Relaxed surfaces of AuZnAl (F-43m)

Miller indices refer to the conventional cell with roughly a = 6.0 Å. A slab's termination, or an adsorbate's site, needn't be the most stable one. Unless it was free, the lattice is the bulk crystal's, which may come from another functional.

A (111) slab (4 Al, 4 Au and 4 Zn atoms), relaxed in r2SCAN with the first 6 atoms held:
12
Lattice="4.2505 0 0 -2.1252 3.681 0 0 0 26.3667" pbc="T T F"
Zn 0 2.454 10.58
Au 2.125 1.227 11.448
Al 0 0 12.316
Zn 2.125 1.227 14.051
Au 0 0 14.919
Al 0 2.454 15.786
Zn 0 0 7.494
Au 0 2.454 8.004
Al 2.125 1.227 8.815
Zn 0 0 17.541
Au 0 2.454 18.394
Al 2.125 1.227 18.872

A (211) slab (10 Al, 10 Au and 10 Zn atoms), relaxed in r2SCAN with the first 12 atoms held:
30
Lattice="4.2505 0 0 0 10.4115 0 0 0 27.717" pbc="T T F"
Al 0 1.735 12.018
Zn 0 6.941 12.018
Au 0 9.544 12.018
Zn 2.125 3.47 13.245
Au 2.125 6.073 13.245
Al 2.125 8.676 13.245
Zn 0 0 14.472
Au 0 2.603 14.472
Al 0 5.206 14.472
Al 2.125 1.735 15.699
Zn 2.125 6.941 15.699
Au 2.125 9.544 15.699
Au 2.125 10.249 8.651
Zn 2.125 7.607 8.757
Zn 0 1.378 9.143
Al 0 9.035 9.426
Au 0 6.413 9.515
Zn 0 3.879 9.86
Au 2.125 2.674 10.649
Al 2.125 5.342 10.694
Zn 2.125 0.167 11.19
Al 0 8.53 16.548
Zn 0 3.333 17.011
Au 0 6.002 17.098
Al 2.125 4.79 17.935
Au 2.125 2.301 18.219
Al 2.125 7.451 18.437
Zn 2.125 10.142 18.368
Al 0 1.159 18.941
Au 0 8.883 19.036

A (331) slab (10 Al, 10 Au and 10 Zn atoms), relaxed in r2SCAN with the first 12 atoms held:
30
Lattice="4.2505 0 0 2.1252 9.2637 0 0 0 27.3208" pbc="T T F"
Zn 4.25 0.975 11.247
Au 4.25 8.776 11.592
Al 2.125 7.313 11.937
Zn 2.125 4.388 12.626
Au 4.25 2.925 12.971
Al 2.125 1.463 13.316
Zn 4.25 7.801 14.005
Au 2.125 6.338 14.35
Al 4.25 4.876 14.695
Zn 4.25 1.95 15.384
Au 2.125 0.488 15.729
Al 2.125 8.289 16.074
Au 4.263 7.454 7.511
Zn 2.136 8.863 7.618
Al 2.138 6.065 7.744
Zn 2.13 3.355 8.541
Au 4.257 1.893 8.82
Al 2.133 0.44 9.112
Zn 4.251 6.767 9.995
Au 2.126 5.337 10.221
Al 4.255 3.855 10.548
Zn 2.12 5.47 16.806
Au 4.247 3.954 17.084
Al 2.123 2.524 17.295
Zn 4.244 8.82 18.167
Au 2.119 7.401 18.58
Al 4.245 5.938 18.754
Zn 4.239 3.326 19.644
Al 4.24 0.454 19.72
Au 2.113 1.783 19.734

A (110) slab (7 Al, 7 Au and 7 Zn atoms), relaxed in r2SCAN:
21
Lattice="4.2505 0 0 0 6.0111 0 0 0 26.9714" pbc="T T F"
Al 0 3.081 7.206
Au 2.125 4.456 7.168
Zn 0 5.926 7.212
Au 0 1.513 9.209
Al 2.125 0.012 9.257
Zn 2.125 2.98 9.313
Zn 0 0.022 11.356
Al 0 3.009 11.363
Au 2.125 4.527 11.373
Al 2.125 0.026 13.486
Au 0 1.512 13.486
Zn 2.125 3.013 13.486
Zn 0 0.022 15.616
Al 0 3.009 15.608
Au 2.125 4.527 15.599
Al 2.125 0.012 17.714
Zn 2.125 2.98 17.658
Au 0 1.513 17.762
Al 0 3.081 19.765
Au 2.125 4.456 19.803
Zn 0 5.926 19.759
